Relaxed structures from a DFT study of C on Al's site in AlN (P63mc)

They can include metastable forms, forms that only their symmetry keeps from distorting, and reference structures, such as a clean host or a free molecule. Many lattices were held, and may come from another functional. Learned potentials proposed many of the starting structures, and made any amorphous part.

A supercell with the defect (79 Al, 1 C and 80 N atoms, charge -2, net moment 1 μB), relaxed in HSE06:
160
Lattice="-12.4285 0 0 6.2142 -5.3817 9.9579 -1.5536 13.4542 0" pbc="T T T"
Al -12.385 1.796 0.001
Al -10.87 4.463 0.002
Al -12.43 7.114 0.004
Al -9.341 7.193 -0.001
Al -11.034 9.887 0.048
Al -7.809 9.877 -0.001
Al -4.62 9.883 0
Al -1.395 9.889 0.049
N -7.807 -0.914 1.884
N -4.661 -0.908 1.887
N -1.515 -0.91 1.888
N -9.318 1.811 1.911
N -6.221 1.779 1.891
N -3.101 1.781 1.895
N -0.004 1.812 1.918
N -10.875 4.484 1.911
N -7.757 4.49 1.891
N -4.66 4.476 1.881
N -1.564 4.484 1.903
N -9.324 7.168 1.9
N -6.209 7.182 1.886
N -3.109 7.17 1.891
N -0.001 7.161 1.914
N -10.873 9.84 1.943
N -1.556 9.842 1.945
N -7.776 9.865 1.895
N -4.652 9.87 1.896
Al -10.874 0.934 2.54
Al -7.793 0.885 2.48
Al -4.66 0.888 2.472
Al -1.531 0.888 2.488
Al -9.314 3.592 2.486
Al -6.214 3.577 2.467
Al -3.108 3.577 2.479
Al -0.006 3.592 2.496
Al -10.874 6.273 2.498
Al -7.763 6.281 2.47
Al -4.659 6.273 2.466
Al -1.561 6.275 2.492
Al -9.323 8.962 2.495
Al -6.212 8.984 2.466
Al -3.107 8.962 2.491
Al -0.001 8.962 2.527
Al -10.898 11.64 2.548
Al -7.787 11.664 2.47
Al -4.642 11.666 2.472
N -10.876 -0.862 2.557
Al -1.533 11.642 2.551
N -6.206 -1.788 4.371
N -3.114 -1.786 4.373
N -7.774 0.889 4.386
N -4.656 0.891 4.375
N -1.553 0.898 4.399
N -9.307 3.611 4.388
N -6.212 3.575 4.366
N -3.11 3.584 4.381
N -0.013 3.615 4.404
N -7.76 6.28 4.367
N -4.663 6.269 4.365
N -1.561 6.279 4.398
N 1.556 6.277 4.402
N -9.31 8.946 4.393
N -3.12 8.947 4.391
N -6.213 8.986 4.354
N -0.002 8.953 4.426
N -9.241 -1.854 4.464
N -0.083 -1.849 4.468
N 1.554 1.02 4.472
Al 1.554 -0.883 4.712
Al -6.211 7.198 4.935
Al -7.753 -0.907 5.002
Al -4.661 -0.904 4.973
Al -1.571 -0.901 5.006
Al -9.307 1.822 5.005
Al -6.216 1.777 4.957
Al -3.11 1.791 4.979
Al -0.01 1.822 5.008
Al -7.754 4.489 4.961
Al -4.667 4.477 4.958
Al -1.567 4.488 4.989
Al 1.56 4.481 4.988
Al -9.309 7.166 4.98
Al -3.121 7.168 4.979
Al -0.002 7.163 4.998
Al -1.572 9.843 5.011
Al 1.57 9.841 5.011
Al -7.766 9.87 4.969
Al -4.661 9.873 4.969
N 1.555 -0.892 6.814
N -6.21 1.766 6.848
N -4.677 4.483 6.847
N -6.211 7.214 6.802
N -6.223 -3.582 6.851
N -3.096 -3.579 6.851
N -0.004 -3.612 6.907
N 3.11 -3.617 6.906
N -7.755 -0.897 6.895
N -4.659 -0.907 6.876
N -1.569 -0.881 6.901
N -3.119 1.803 6.884
N -0.017 1.814 6.906
N 3.132 1.815 6.905
N -7.745 4.487 6.851
N -1.57 4.485 6.892
N 1.565 4.483 6.892
N -9.303 7.166 6.883
N -3.125 7.167 6.881
N -0.001 7.154 6.902
Al 0.017 -1.782 7.421
Al 3.09 -1.79 7.421
Al 1.559 0.887 7.42
Al -6.213 3.552 7.445
Al -7.71 6.296 7.418
Al -4.714 6.293 7.415
Al -6.211 -1.808 7.489
Al -3.109 -1.804 7.488
Al -7.761 0.889 7.476
Al -4.663 0.883 7.469
Al -1.563 0.909 7.48
Al -3.138 3.601 7.49
Al -0.001 3.603 7.482
Al 3.14 3.607 7.495
Al -1.577 6.279 7.482
Al 1.576 6.279 7.481
Al -6.213 8.986 7.518
Al -3.129 8.97 7.478
Al -0.001 8.959 7.482
Al 3.13 8.969 7.479
N -4.659 -4.286 9.312
N 0.004 -1.791 9.349
N 3.097 -1.805 9.349
N 1.558 0.911 9.349
N -6.215 3.445 9.309
N -7.579 6.288 9.293
N -4.847 6.286 9.289
N -1.573 -4.483 9.372
N 1.551 -4.493 9.377
N 4.681 -4.482 9.374
N -6.237 -1.763 9.384
N -3.079 -1.761 9.381
N -4.652 0.871 9.369
N -1.554 0.928 9.378
N 4.647 0.878 9.375
N -3.163 3.615 9.388
N 0.002 3.625 9.381
N 3.161 3.624 9.392
N -1.615 6.295 9.378
N 1.614 6.299 9.378
Al -0.014 -3.594 9.941
Al 3.119 -3.601 9.944
Al -1.541 -0.881 9.944
Al 1.556 -0.895 9.928
Al 0.009 1.814 9.94
Al 3.118 1.815 9.942
Al -3.242 7.183 9.948
Al -0.001 7.167 9.948
Al -3.148 -3.584 9.955
Al 4.641 -0.907 9.952
C -6.212 6.12 9.954
Al 3.243 7.185 9.951
